Relaxed point defects in Sc4GeN3 (P63/mmc)

Each is one defect in a periodic cell, named by the atoms that it adds and removes. Nearby atoms may have rearranged, and its site needn't be the most stable one. Unless it was free, the lattice is the bulk crystal's, which may come from another functional.

One interstitial He atom (Ge6HeN18Sc24), relaxed in r2SCAN with the lattice free:
49
Lattice="-4.8254 -2.786 0 4.8254 -2.786 0 0 0 23.9895" pbc="T T T"
N 1.596 -2.782 0.047
N 4.813 -2.782 0.047
N -1.621 -2.782 0.053
Sc -0.012 -3.711 1.304
Sc 3.204 -3.71 1.304
Sc 1.595 -0.925 1.304
N 1.598 -4.64 2.684
N -0.015 -1.854 2.684
N 3.204 -1.851 2.684
Sc -1.621 -2.782 3.832
Sc 1.596 -2.782 3.819
Sc 4.813 -2.782 3.819
Ge 0.018 -3.728 6.007
Ge 3.204 -3.674 6.007
Ge 1.565 -0.942 6.007
Sc -1.621 -2.782 8.183
Sc 1.596 -2.782 8.196
Sc 4.813 -2.782 8.196
N 1.598 -4.64 9.331
N -0.015 -1.854 9.331
N 3.204 -1.851 9.331
Sc -0.012 -3.711 10.711
Sc 3.204 -3.71 10.71
Sc 1.595 -0.925 10.711
N -1.621 -2.782 11.961
N 1.596 -2.782 11.968
N 4.813 -2.782 11.968
Sc -1.621 -4.634 13.223
Sc 1.6 -4.641 13.223
Sc -0.017 -1.855 13.223
N -3.198 -3.692 14.603
N -0.044 -3.692 14.603
N -1.621 -0.961 14.603
Sc 1.596 -2.782 15.72
Sc 4.813 -2.782 15.72
Sc -1.621 -2.782 15.774
Ge 1.008 -4.299 18.002
He -1.621 -2.782 18.002
Ge 3.204 -2.532 18.002
Ge 0.576 -1.513 18.002
Sc -1.621 -2.782 20.231
Sc 1.596 -2.782 20.285
Sc 4.813 -2.782 20.285
N -3.198 -3.692 21.401
N -0.044 -3.692 21.401
N -1.621 -0.961 21.401
Sc -1.621 -4.634 22.782
Sc 1.6 -4.641 22.782
Sc -0.017 -1.855 22.782
